Relaxed surfaces of Ti8GeSi7 (P-1)

Miller indices refer to the conventional cell with roughly a = 8.3 Å, b = 8.3 Å, c = 8.9 Å, alpha = 110.1°, beta = 110.0°, gamma = 105.4°. A slab's termination, or an adsorbate's site, needn't be the most stable one. Unless it was free, the lattice is the bulk crystal's, which may come from another functional.

A (1-11) slab (6 Ge, 42 Si and 48 Ti atoms), relaxed in r2SCAN:
96
Lattice="9.784 0 0 -0.0033 10.0081 0 0 0 27.6604" pbc="T T F"
Ge 8.08 0.782 7.172
Si 3.203 1.755 7.249
Si 3.203 6.752 7.226
Si 8.097 5.767 7.26
Ti 5.559 0.613 7.661
Ti 0.699 1.9 7.657
Ti 5.58 5.618 7.661
Ti 0.691 6.9 7.666
Si 4.976 3.178 7.924
Si 0.089 4.343 7.93
Si 4.978 8.178 7.916
Si 0.093 9.337 7.93
Ti 2.667 9.363 8.044
Ti 7.555 3.191 8.087
Ti 2.67 4.359 8.081
Ti 7.561 8.157 8.088
Si 1.01 0.68 9.803
Si 5.919 1.853 9.8
Si 1.023 5.669 9.813
Si 5.921 6.855 9.805
Ti 8.22 0.648 9.911
Ti 3.342 1.865 9.911
Ti 8.224 5.653 9.92
Ti 3.346 6.819 9.86
Ti 0.444 3.127 10.393
Ti 5.343 4.387 10.39
Ti 0.427 8.12 10.395
Ti 5.377 9.405 10.392
Si 7.665 3.245 10.593
Si 2.764 4.246 10.59
Si 7.668 8.249 10.601
Ge 2.796 9.223 10.584
Si 3.746 0.759 12.23
Si 8.632 1.774 12.194
Ge 3.718 5.79 12.229
Si 8.625 6.785 12.215
Ti 1.161 0.649 12.389
Ti 6.059 1.86 12.38
Ti 1.126 5.645 12.392
Ti 6.073 6.878 12.384
Ti 8.044 4.378 12.837
Ti 3.145 3.139 12.872
Ti 3.136 8.19 12.921
Ti 8.04 9.379 12.864
Si 0.578 3.218 12.989
Si 5.485 4.277 12.998
Si 0.572 8.227 12.997
Si 5.469 9.296 12.993
Si 6.428 0.724 14.667
Si 1.541 1.793 14.663
Ti 8.761 1.83 14.74
Si 6.412 5.743 14.662
Si 1.535 6.802 14.672
Ti 3.857 0.641 14.796
Ti 3.853 5.642 14.824
Ti 8.752 6.881 14.788
Ti 5.824 3.142 15.276
Ti 0.987 4.375 15.268
Ti 5.838 8.16 15.28
Ti 0.952 9.371 15.272
Si 3.272 3.235 15.445
Ge 8.179 4.23 15.432
Si 8.151 9.261 15.431
Si 3.265 8.246 15.466
Ge 9.101 0.797 17.077
Si 4.229 1.771 17.06
Si 9.133 5.774 17.07
Si 4.232 6.775 17.067
Ti 6.52 0.616 17.268
Ti 1.686 1.9 17.265
Ti 6.554 5.633 17.271
Ti 1.669 6.893 17.267
Ti 3.673 4.367 17.74
Ti 8.555 8.155 17.75
Ti 3.677 9.372 17.749
Ti 8.551 3.201 17.8
Si 1.09 4.351 17.847
Si 5.976 3.165 17.855
Si 5.978 8.167 17.861
Si 1.104 9.34 17.858
Ti 9.23 0.657 19.616
Ti 4.336 1.863 19.573
Ti 9.227 5.661 19.579
Ti 4.342 6.829 19.573
Si 2.02 0.683 19.73
Si 6.919 1.842 19.745
Si 2.025 5.678 19.731
Si 6.921 6.842 19.736
Ti 1.422 3.12 19.994
Ti 6.317 4.402 19.999
Ti 1.414 8.12 20.004
Ti 6.338 9.407 19.999
Si 8.694 3.268 20.434
Si 3.801 4.253 20.4
Si 8.695 8.265 20.412
Ge 3.817 9.238 20.488

A (-111) slab (6 Ge, 42 Si and 48 Ti atoms), relaxed in r2SCAN with the first 32 atoms held:
96
Lattice="9.7856 0 0 0.0058 10.0081 0 0 0 27.6581" pbc="T T F"
Si 7.433 0.747 12.213
Si 2.526 1.786 12.224
Ge 7.433 5.775 12.24
Si 2.521 6.787 12.216
Ti 0.213 0.643 12.369
Ti 5.1 1.868 12.364
Ti 0.24 5.641 12.376
Ti 5.062 6.829 12.352
Ti 7.995 3.141 12.866
Ti 3.096 4.367 12.861
Ti 8.038 8.188 12.879
Ti 3.074 9.376 12.855
Si 0.783 3.224 13.006
Si 5.661 4.262 13.017
Si 0.793 8.231 13.014
Ge 5.666 9.243 12.991
Si 9.597 1.783 14.649
Si 4.698 0.745 14.67
Si 4.709 5.733 14.654
Si 9.604 6.789 14.656
Ti 7.289 0.649 14.801
Ti 2.39 1.872 14.776
Ti 7.285 5.645 14.832
Ti 2.394 6.863 14.792
Ti 5.282 3.152 15.302
Ti 0.39 4.371 15.262
Ti 5.285 8.144 15.317
Ti 0.387 9.367 15.292
Si 7.857 3.227 15.437
Si 2.967 4.283 15.439
Si 7.864 8.233 15.445
Si 2.977 9.271 15.423
Ge 3.062 0.779 7.175
Si 7.952 6.76 7.243
Si 7.938 1.741 7.251
Si 3.085 5.792 7.252
Ti 5.583 0.61 7.659
Ti 0.648 1.85 7.651
Ti 5.583 5.612 7.658
Ti 0.677 6.909 7.668
Ge 1.255 4.308 7.791
Si 6.172 3.172 7.929
Si 6.172 8.176 7.916
Si 1.277 9.328 7.946
Ti 3.611 3.187 8.087
Ti 8.453 4.365 8.078
Ti 3.589 8.161 8.087
Ti 8.485 9.35 8.088
Si 0.338 0.663 9.81
Si 5.227 1.846 9.8
Si 0.335 5.671 9.813
Si 5.23 6.85 9.796
Ti 2.921 0.652 9.922
Ti 7.812 1.85 9.911
Ti 2.924 5.652 9.916
Ti 7.817 6.87 9.89
Ti 0.915 3.119 10.407
Ti 5.8 4.384 10.399
Ti 0.912 8.127 10.409
Ti 5.81 9.398 10.367
Si 3.478 3.244 10.597
Si 8.383 4.248 10.584
Si 3.48 8.247 10.596
Si 8.377 9.27 10.602
Ge 2.03 0.792 17.085
Si 6.897 1.769 17.059
Si 2.031 5.769 17.058
Si 6.911 6.777 17.076
Ti 9.431 1.852 17.247
Ti 4.612 0.612 17.269
Ti 4.587 5.625 17.262
Ti 9.475 6.901 17.261
Ti 7.434 4.366 17.742
Ti 7.464 9.369 17.743
Ti 2.613 3.199 17.766
Ge 0.243 4.31 17.844
Ti 2.581 8.154 17.753
Si 5.16 3.161 17.868
Si 5.159 8.165 17.871
Si 0.251 9.334 17.867
Ti 1.9 0.657 19.623
Ti 6.797 1.848 19.577
Ti 1.911 5.675 19.589
Ti 6.8 6.85 19.589
Si 9.106 0.677 19.742
Si 4.215 1.84 19.748
Si 4.218 6.843 19.747
Si 9.107 5.69 19.804
Ti 9.704 3.111 20.038
Ti 4.812 4.4 20.007
Ti 9.715 8.125 20.011
Ti 4.821 9.404 20.006
Si 2.437 3.268 20.42
Si 7.328 4.25 20.407
Si 2.444 8.268 20.414
Si 7.335 9.255 20.403

A (11-1) slab (6 Ge, 42 Si and 48 Ti atoms), relaxed in r2SCAN:
96
Lattice="9.784 0 0 1.0582 9.7282 0 0 0 28.4429" pbc="T T F"
Si 7.053 1.676 7.421
Si 9.763 4.105 7.437
Ge 2.684 6.552 7.351
Si 5.412 8.973 7.432
Ti 9.534 1.635 7.534
Ti 2.46 4.053 7.524
Ti 5.198 6.5 7.522
Ti 7.888 8.931 7.529
Si 4.913 4.063 8.341
Si 2.2 1.64 8.357
Si 7.632 6.492 8.351
Si 10.327 8.933 8.358
Ti 4.816 1.448 8.62
Ti 7.52 3.875 8.619
Ti 10.231 6.308 8.627
Ti 3.152 8.776 8.562
Si 0.485 0.821 9.927
Ti 7.699 0.958 9.882
Si 3.202 3.253 9.923
Ti 0.633 3.392 9.897
Si 5.906 5.682 9.922
Ti 3.329 5.797 9.884
Si 8.618 8.113 9.921
Ti 6.073 8.253 9.888
Si 5.359 0.817 11.007
Ti 2.798 1.001 11.04
Si 8.097 3.268 10.998
Ti 5.51 3.403 11.023
Si 1.012 5.686 11.019
Ti 8.22 5.832 11.033
Ge 3.706 8.138 10.967
Ti 1.115 8.263 11.036
Ti 9.724 1.463 12.361
Ti 2.615 3.894 12.363
Ti 5.329 6.327 12.367
Ti 8.042 8.731 12.357
Ge 7.132 1.595 12.502
Si 9.823 4.043 12.457
Si 2.743 6.461 12.468
Si 5.478 8.913 12.474
Si 2.231 1.602 13.492
Ti 7.497 3.942 13.542
Si 4.934 4.04 13.485
Si 7.645 6.475 13.489
Si 10.363 8.897 13.489
Ti 4.777 1.469 13.592
Ti 10.215 6.329 13.577
Ti 3.145 8.761 13.59
Ti 7.713 0.913 14.901
Ti 0.649 3.386 14.851
Ti 3.34 5.822 14.853
Ti 6.054 8.254 14.866
Si 0.493 0.815 14.958
Si 3.195 3.253 14.951
Si 5.905 5.686 14.954
Si 8.623 8.108 14.954
Ge 8.078 3.26 15.94
Si 5.387 0.812 15.985
Si 1.007 5.67 15.969
Si 3.742 8.122 15.975
Ti 2.811 0.961 16.08
Ti 5.486 3.392 16.082
Ti 8.226 5.852 16.086
Ti 1.156 8.256 16.076
Ti 9.7 1.451 17.42
Si 7.113 1.587 17.445
Ti 2.628 3.853 17.403
Si 9.851 4.038 17.436
Ti 5.369 6.32 17.406
Ti 8.048 8.751 17.409
Si 5.472 8.897 17.424
Ge 2.778 6.445 17.475
Ti 4.793 1.462 18.546
Si 2.224 1.602 18.52
Si 4.942 4.034 18.516
Si 7.65 6.47 18.522
Si 10.363 8.901 18.521
Ti 7.512 3.897 18.561
Ti 10.195 6.331 18.555
Ti 3.155 8.786 18.559
Ti 7.69 0.98 19.824
Ti 0.61 3.407 19.823
Ti 6.037 8.275 19.816
Ti 3.333 5.807 19.88
Si 0.513 0.791 20.101
Si 3.226 3.215 20.086
Si 5.941 5.65 20.084
Si 8.636 8.091 20.092
Ti 2.966 0.802 20.919
Ti 5.676 3.219 20.909
Ti 8.381 5.652 20.914
Ti 1.286 8.083 20.921
Si 5.447 0.75 21.006
Si 8.158 3.179 21.022
Si 1.072 5.61 21.011
Ge 3.801 8.031 21.092

A (11-1) slab (6 Ge, 42 Si and 48 Ti atoms), relaxed in r2SCAN:
96
Lattice="9.784 0 0 1.0582 9.7282 0 0 0 28.4449" pbc="T T F"
Si 0.56 0.729 7.43
Si 3.272 3.167 7.425
Si 5.988 5.595 7.43
Si 8.689 8.043 7.416
Ti 7.865 0.789 7.524
Ti 0.788 3.198 7.538
Ti 3.504 5.629 7.535
Ti 6.215 8.068 7.531
Ge 3.685 8.156 8.128
Si 5.395 0.784 8.324
Si 8.111 3.258 8.268
Si 1.051 5.635 8.373
Ti 2.803 1.006 8.648
Ti 5.501 3.404 8.628
Ti 8.22 5.849 8.634
Ti 1.103 8.257 8.64
Ti 9.73 1.459 9.884
Ti 2.62 3.889 9.902
Si 9.828 4.025 9.927
Ti 5.328 6.328 9.882
Si 2.76 6.465 9.922
Ti 8.044 8.727 9.893
Si 5.474 8.901 9.921
Ge 7.144 1.587 9.978
Ti 4.788 1.457 11.047
Si 2.235 1.601 11.034
Ti 7.501 3.935 10.985
Si 4.937 4.037 11.022
Ti 10.226 6.316 11.032
Si 7.647 6.472 11.025
Ti 3.148 8.759 11.008
Si 10.364 8.893 11.029
Ti 7.716 0.905 12.416
Ti 0.656 3.383 12.364
Si 5.91 5.68 12.45
Ti 3.334 5.814 12.356
Ti 6.06 8.258 12.364
Si 0.502 0.803 12.456
Si 3.209 3.241 12.456
Si 8.634 8.094 12.457
Ge 8.072 3.265 13.438
Si 5.38 0.821 13.491
Si 0.999 5.676 13.471
Si 3.737 8.129 13.45
Ti 2.809 0.961 13.591
Ti 5.489 3.393 13.594
Ti 8.224 5.848 13.595
Ti 1.157 8.255 13.585
Ti 9.692 1.461 14.86
Ti 2.625 3.868 14.85
Ti 5.36 6.323 14.851
Ti 8.039 8.755 14.854
Si 7.112 1.587 14.995
Si 9.85 4.039 14.974
Ge 2.777 6.451 15.007
Si 5.469 8.895 14.953
Si 2.215 1.622 15.988
Si 4.939 4.036 15.995
Si 7.64 6.475 15.989
Ti 3.133 8.81 16.029
Si 10.347 8.913 15.989
Ti 4.788 1.458 16.081
Ti 7.515 3.902 16.089
Ti 10.193 6.333 16.081
Si 0.485 0.823 17.416
Ti 7.701 0.957 17.437
Si 3.202 3.244 17.42
Ti 0.622 3.4 17.413
Si 5.912 5.679 17.423
Si 8.614 8.115 17.411
Ti 6.061 8.259 17.398
Ti 3.348 5.781 17.46
Si 5.375 0.815 18.524
Si 8.089 3.251 18.523
Si 1.021 5.691 18.518
Ti 8.229 5.827 18.542
Ge 3.705 8.129 18.467
Ti 2.805 0.989 18.552
Ti 5.52 3.388 18.563
Ti 1.119 8.257 18.561
Ti 9.746 1.459 19.805
Ti 2.629 3.867 19.811
Ti 5.347 6.311 19.817
Ti 8.046 8.71 19.797
Si 9.798 4.081 20.072
Si 5.454 8.932 20.121
Si 2.738 6.458 20.177
Ge 7.164 1.56 20.317
Ti 4.634 1.647 20.914
Ti 7.345 4.087 20.91
Ti 10.06 6.518 20.907
Ti 2.984 8.927 20.921
Si 2.16 1.673 21.029
Si 4.861 4.121 21.015
Si 7.577 6.548 21.02
Si 10.289 8.987 21.015

A (1-11) slab (6 Ge, 42 Si and 48 Ti atoms), relaxed in r2SCAN:
96
Lattice="9.784 0 0 -0.0033 10.0081 0 0 0 27.6574" pbc="T T F"
Si 5.383 0.76 7.25
Si 0.498 1.737 7.252
Si 5.351 5.791 7.25
Si 0.487 6.753 7.256
Ti 7.774 1.848 7.613
Ti 2.871 0.61 7.665
Ti 2.855 5.609 7.653
Ti 7.761 6.903 7.671
Ge 7.179 4.301 7.79
Si 2.268 3.169 7.921
Si 2.266 8.174 7.91
Si 7.152 9.322 7.856
Ti 4.831 3.157 8.08
Ti 9.768 4.354 8.087
Ti 4.847 8.175 8.076
Ti 9.738 9.341 8.075
Ge 8.078 0.698 9.827
Si 3.205 1.851 9.808
Si 8.104 5.672 9.815
Si 3.211 6.85 9.788
Ti 5.482 0.645 9.914
Ti 0.643 1.869 9.911
Ti 5.518 5.65 9.91
Ti 0.629 6.856 9.914
Ti 7.51 3.163 10.417
Ti 2.629 4.394 10.391
Ti 7.522 8.115 10.393
Ti 2.633 9.399 10.358
Si 4.954 3.247 10.596
Si 0.061 4.267 10.604
Si 4.958 8.244 10.593
Si 0.081 9.254 10.605
Si 1.008 0.754 12.209
Si 5.914 1.777 12.212
Si 1.022 5.743 12.217
Si 5.92 6.776 12.206
Ti 3.351 6.828 12.34
Ti 8.228 0.64 12.417
Ti 3.344 1.871 12.384
Ti 8.232 5.648 12.388
Ti 0.432 3.148 12.87
Ti 5.33 4.367 12.861
Ti 0.413 8.141 12.873
Ti 5.358 9.379 12.863
Si 7.648 3.218 12.99
Si 2.748 4.273 12.976
Si 7.65 8.221 12.989
Ge 2.772 9.252 12.971
Si 3.73 0.74 14.681
Si 8.614 1.795 14.667
Ge 3.702 5.769 14.686
Si 8.609 6.8 14.668
Ti 1.147 0.646 14.797
Ti 6.046 1.866 14.787
Ti 1.116 5.642 14.795
Ti 6.061 6.88 14.785
Ti 8.033 4.373 15.241
Ti 3.134 3.142 15.273
Ti 3.123 8.193 15.318
Ti 8.026 9.373 15.269
Si 0.564 3.236 15.446
Si 5.47 4.259 15.449
Si 5.452 9.278 15.44
Si 0.554 8.245 15.451
Si 6.416 0.746 17.054
Si 1.524 1.766 17.061
Si 6.393 5.767 17.052
Si 1.516 6.777 17.064
Ti 8.751 1.85 17.24
Ti 3.848 0.619 17.266
Ti 3.841 5.622 17.3
Ti 8.737 6.906 17.265
Ti 5.834 3.144 17.747
Ti 0.996 4.368 17.744
Ti 5.846 8.165 17.744
Ti 0.956 9.371 17.747
Si 3.273 3.162 17.849
Ge 8.184 4.315 17.83
Si 8.154 9.349 17.842
Si 3.263 8.171 17.87
Ti 6.494 0.659 19.57
Ti 1.647 1.856 19.578
Ti 6.52 5.68 19.582
Ti 1.627 6.846 19.581
Si 4.21 1.844 19.736
Si 4.208 6.847 19.747
Si 9.106 5.699 19.802
Ge 9.083 0.712 19.868
Ti 8.487 3.165 20.044
Ti 3.607 4.403 19.993
Ti 8.497 8.118 19.987
Ti 3.619 9.412 20.005
Si 5.979 3.276 20.405
Si 1.095 4.253 20.408
Si 5.988 8.269 20.401
Si 1.123 9.23 20.407

A (001) slab (4 Ge, 28 Si and 32 Ti atoms), relaxed in r2SCAN:
64
Lattice="8.2274 0 0 -2.1458 7.9483 0 0 0 27.4521" pbc="T T F"
Ge 0.319 5.36 7.177
Si 5.489 1.405 7.273
Si 2.046 2.267 7.267
Si 5.086 6.244 7.266
Ti -0.533 2.821 7.537
Ti 4.274 3.736 7.54
Ti 2.532 6.826 7.547
Ti -0.919 7.726 7.545
Ti 6.929 0.21 9.13
Ti 3.564 1.198 9.133
Ti 1.755 4.183 9.129
Ti 6.605 5.169 9.127
Si 0.857 1.606 9.204
Si 5.835 2.724 9.21
Si 3.908 5.566 9.203
Si 0.649 6.699 9.203
Si 5.414 1.226 10.998
Si 2.184 2.403 10.989
Ti -0.553 2.752 11.002
Ti 4.347 3.785 11.004
Si 0.225 5.183 10.975
Si 5.24 6.358 10.989
Ti 2.508 6.724 10.984
Ti -0.857 7.774 10.983
Ti 6.953 0.182 12.792
Ti 3.573 1.256 12.795
Si 0.857 1.594 12.821
Si 5.852 2.747 12.805
Ti 1.745 4.164 12.817
Ti 6.621 5.172 12.816
Si 3.905 5.561 12.817
Ge 0.667 6.751 12.821
Ge 5.415 1.194 14.631
Si 2.177 2.384 14.635
Ti -0.539 2.773 14.636
Ti 4.338 3.781 14.635
Si 0.23 5.198 14.647
Si 5.225 6.351 14.632
Ti 2.509 6.689 14.657
Ti -0.871 7.763 14.66
Ti 1.735 4.16 16.448
Ti 6.939 0.171 16.469
Ti 3.574 1.221 16.468
Si 0.842 1.587 16.463
Si 5.857 2.762 16.477
Ti 6.635 5.193 16.45
Si 3.898 5.542 16.463
Si 0.668 6.719 16.454
Si 5.433 1.246 18.249
Si 2.174 2.379 18.249
Si 0.247 5.221 18.242
Si 5.225 6.339 18.248
Ti -0.523 2.776 18.325
Ti 4.327 3.762 18.323
Ti 2.519 6.747 18.319
Ti -0.847 7.735 18.322
Ti 7.001 0.219 19.907
Ti 3.55 1.119 19.905
Ti 1.808 4.209 19.912
Ti 6.616 5.124 19.915
Si 0.996 1.701 20.186
Si 4.036 5.678 20.185
Si 0.593 6.54 20.179
Ge 5.763 2.585 20.275

A (01-1) slab (4 Ge, 28 Si and 32 Ti atoms), relaxed in r2SCAN with the first 24 atoms held:
64
Lattice="8.2274 0 0 -3.041 8.2963 0 0 0 28.3028" pbc="T T F"
Si 0.228 3.093 11.714
Ti 1.741 5.199 11.685
Si 0.659 0.781 12.185
Ti 4.338 6.981 12.234
Ti -1.602 4.711 12.585
Si 5.231 2.551 12.745
Si 3.897 4.532 12.918
Ti 2.499 2.375 13.024
Ti 4.804 0.09 13.42
Si 0.232 6.319 13.476
Ti 7.362 1.854 13.975
Ge 0.667 3.954 13.972
Ti -1.614 7.892 14.328
Si 5.229 5.748 14.488
Si 3.893 7.723 14.669
Ti 2.509 5.579 14.829
Ge 3.268 1.221 15.186
Ti 4.801 3.321 15.182
Ti -0.868 5.085 15.737
Si 0.662 7.152 15.682
Ti 1.436 2.8 16.133
Si 0.039 0.643 16.239
Si 6.932 2.624 16.412
Ti 5.537 0.464 16.572
Si 2.221 1.2 7.45
Si 1.009 3.242 7.623
Ti 3.596 3.344 7.608
Ti -0.4 1.133 8.027
Ge 5.527 5.06 8.01
Ti -1.319 7.243 8.379
Si 5.88 2.671 8.569
Ti 4.335 0.689 8.799
Si 0.925 6.481 9.22
Ti 3.617 6.617 9.187
Si 2.169 4.475 9.265
Ti -0.526 4.271 9.582
Ti 1.755 1.986 9.959
Si -2.841 8.196 10.069
Si 5.851 5.872 10.435
Ti 4.364 3.776 10.459
Ti 6.612 1.531 10.821
Si 2.158 7.641 10.991
Si 3.894 1.334 11.191
Ti -0.546 7.444 11.308
Ti 4.8 6.495 16.931
Si 3.27 4.407 16.977
Si 3.7 2.084 17.452
Ti -0.841 8.256 17.478
Si 0.031 3.825 17.944
Ti 1.42 6.002 17.879
Si -1.254 5.824 18.166
Ti 5.554 3.667 18.334
Ti -0.394 1.37 18.706
Si 3.261 7.576 18.685
Ti 2.142 3.172 19.136
Si 3.728 5.228 19.202
Ti 4.451 0.828 19.5
Ti 5.503 6.953 19.885
Si 1.781 0.817 19.992
Si -0.104 7.045 19.957
Ti -0.377 4.467 20.269
Si 6.215 2.49 20.518
Ti 2.112 6.31 20.709
Ge 6.634 0.156 21.012

A (01-1) slab (4 Ge, 28 Si and 32 Ti atoms), relaxed in r2SCAN with the first 24 atoms held:
64
Lattice="8.2274 0 0 -3.041 8.2963 0 0 0 28.2595" pbc="T T F"
Ti -1.278 3.895 11.614
Si 5.419 1.829 11.67
Ti 1.28 5.66 12.169
Ge 2.813 7.76 12.166
Ti 3.572 3.402 12.522
Si 2.188 1.258 12.683
Si 0.853 3.233 12.863
Ti 7.696 1.089 13.024
Ge 5.414 5.027 13.38
Ti -1.281 7.126 13.377
Ti 4.318 0.595 13.932
Si 5.849 2.662 13.876
Ti 3.582 6.606 14.328
Si 2.185 4.449 14.433
Si 0.85 6.43 14.606
Ti -0.544 4.27 14.767
Ti 1.743 2 15.117
Si -2.805 8.2 15.166
Si 5.854 5.888 15.638
Ti 4.341 3.782 15.667
Ti 6.63 1.506 16.018
Si 2.181 7.648 16.18
Si 3.9 1.333 16.344
Ti -0.549 7.475 16.505
Si 4.367 8.21 7.392
Si 6.204 1.96 7.549
Ti 0.569 2.071 7.537
Ti 1.747 8.168 7.96
Si 2.482 3.737 8.103
Ti 3.86 5.937 8.31
Si 2.834 1.401 8.499
Ti -1.75 7.705 8.743
Si 6.123 5.192 9.139
Ti 0.588 5.304 9.122
Si -0.868 3.182 9.193
Ti 4.663 2.985 9.518
Ti 6.944 0.705 9.891
Si 2.336 6.904 9.978
Ti 1.321 2.482 10.405
Si 2.812 4.575 10.375
Ti 3.563 0.252 10.747
Si -0.88 6.354 10.925
Si 0.847 0.046 11.14
Ti 4.657 6.152 11.184
Si 0.227 3.111 16.917
Ti 1.761 5.197 16.878
Si 0.658 0.787 17.355
Ti 4.344 6.971 17.408
Ti -1.624 4.71 17.821
Si 5.227 2.531 17.867
Si 3.937 4.53 18.099
Ti 2.529 2.372 18.245
Ti 4.798 0.076 18.638
Si 0.216 6.292 18.62
Ti 7.315 1.838 19.047
Ge 0.716 3.838 19.311
Ti -1.632 7.839 19.433
Ti 2.465 5.678 19.821
Si 5.083 5.758 19.885
Si 3.92 7.821 19.937
Ti 4.831 3.185 20.195
Ge 3.161 1.22 20.518
Ti -0.928 5.104 20.679
Si 0.561 7.167 20.839

A (010) slab (4 Ge, 28 Si and 32 Ti atoms), relaxed in r2SCAN with the first 24 atoms held:
64
Lattice="8.2274 0 0 3.0406 8.2979 0 0 0 28.2804" pbc="T T F"
Ti 9.667 5.185 11.752
Si 8.27 7.347 11.91
Si 6.938 5.368 12.083
Ti 5.55 7.542 12.236
Ti 4.784 1.498 12.603
Si 3.269 3.577 12.641
Ge 3.708 5.941 13.139
Ti 10.4 8.039 13.143
Ti 1.444 1.989 13.506
Si 8.272 4.151 13.655
Si 6.941 2.169 13.827
Ti 5.54 4.29 13.954
Ti 7.842 6.617 14.327
Si 3.277 0.404 14.393
Si 3.7 2.723 14.84
Ti 2.176 4.808 14.906
Ti 4.477 7.135 15.279
Si 8.263 0.958 15.405
Si 9.973 7.274 15.578
Ti 5.533 1.138 15.727
Ti 7.845 3.386 16.09
Ge 6.309 5.483 16.094
Ti 2.193 1.629 16.63
Si 6.749 7.848 16.591
Si 8.56 4.911 7.426
Ti 1.822 2.839 7.578
Si 8.975 7.199 7.809
Ti 4.313 0.892 8.063
Si 5.202 5.54 8.322
Ti 6.659 3.399 8.435
Si 4.042 3.475 8.374
Ti 2.521 5.558 8.829
Ge 8.41 1.556 8.937
Ti 4.854 7.856 9.213
Si 8.904 4.008 9.64
Ti 7.369 6.095 9.622
Ti 6.593 0.089 9.995
Si 5.189 2.251 10.16
Si 3.9 0.254 10.39
Ti 2.521 2.433 10.437
Ti 4.775 4.685 10.846
Si 3.274 6.812 10.884
Si 0.668 0.835 11.342
Ti 7.362 2.92 11.381
Ti 4.462 3.851 17.025
Si 3.09 6.061 17.124
Si 1.776 4.074 17.336
Ti 8.599 6.268 17.51
Ti 7.799 0.2 17.866
Si 6.31 2.296 17.885
Si 6.783 4.619 18.273
Ti 5.222 6.719 18.369
Ti 4.461 0.697 18.745
Si 1.766 0.901 19.057
Si 3.004 2.906 19.106
Ti 8.546 3.035 19.133
Ti 2.645 5.416 19.519
Si 9.328 7.398 19.759
Ti 5.248 3.672 19.94
Ge 6.631 1.49 20.311
Ti 7.374 5.874 20.297
Si 5.962 7.974 20.706
Ti 3.378 8.074 20.718
Si 4.754 5.928 20.873

A (10-1) slab (4 Ge, 28 Si and 32 Ti atoms), relaxed in r2SCAN with the first 24 atoms held:
64
Lattice="8.2328 0 0 3.0426 8.2957 0 0 0 28.2811" pbc="T T F"
Ti 5.858 2.793 11.703
Si 4.36 4.892 11.746
Ti 8.464 1.009 12.23
Si 4.771 7.206 12.187
Ti 2.538 3.29 12.564
Si 9.353 5.441 12.753
Si 7.997 3.469 12.903
Ti 6.608 5.627 13.087
Ti 8.894 7.885 13.442
Si 4.36 1.694 13.487
Si 4.781 4.01 13.928
Ti 3.283 6.115 13.957
Ti 2.539 0.057 14.324
Ge 1.165 2.255 14.515
Si 7.997 0.244 14.667
Ti 6.604 2.428 14.828
Ti 8.847 4.708 15.169
Si 7.394 6.796 15.236
Si 4.783 0.809 15.67
Ti 3.33 2.897 15.738
Ti 5.573 5.177 16.079
Si 4.179 7.361 16.24
Ge 2.779 5.35 16.392
Ti 9.638 7.548 16.583
Ge 6.361 6.819 7.367
Ti 7.725 4.617 7.607
Si 5.123 4.723 7.632
Ti 3.7 6.833 8.049
Si 1.395 2.962 8.167
Ti 2.721 0.768 8.359
Si 9.998 5.286 8.569
Ti 8.488 7.266 8.814
Ge 5.026 1.5 9.102
Ti 7.754 1.381 9.196
Si 6.3 3.537 9.29
Ti 3.582 3.733 9.593
Ti 5.865 6.007 9.962
Si 4.313 8.087 10.077
Si 1.742 2.119 10.438
Ti 8.489 4.217 10.472
Ti 2.498 6.451 10.823
Si 6.279 0.34 11.011
Si 7.999 6.652 11.205
Ti 3.562 0.542 11.327
Ti 0.683 1.488 16.966
Si 7.39 3.581 16.992
Si 7.812 5.909 17.428
Ti 6.329 8.03 17.479
Ti 5.543 1.977 17.875
Si 4.187 4.161 17.954
Si 2.869 2.17 18.169
Ti 9.666 4.309 18.375
Si 7.381 0.406 18.694
Ti 3.736 6.625 18.719
Ti 6.278 4.834 19.142
Si 7.832 2.76 19.225
Ti 8.575 7.158 19.497
Ti 1.385 1.034 19.894
Si 4.022 0.952 19.964
Si 5.906 7.178 20
Ti 3.739 3.533 20.271
Si 2.114 5.521 20.529
Ti 6.26 1.623 20.734
Si 10.758 7.813 20.905
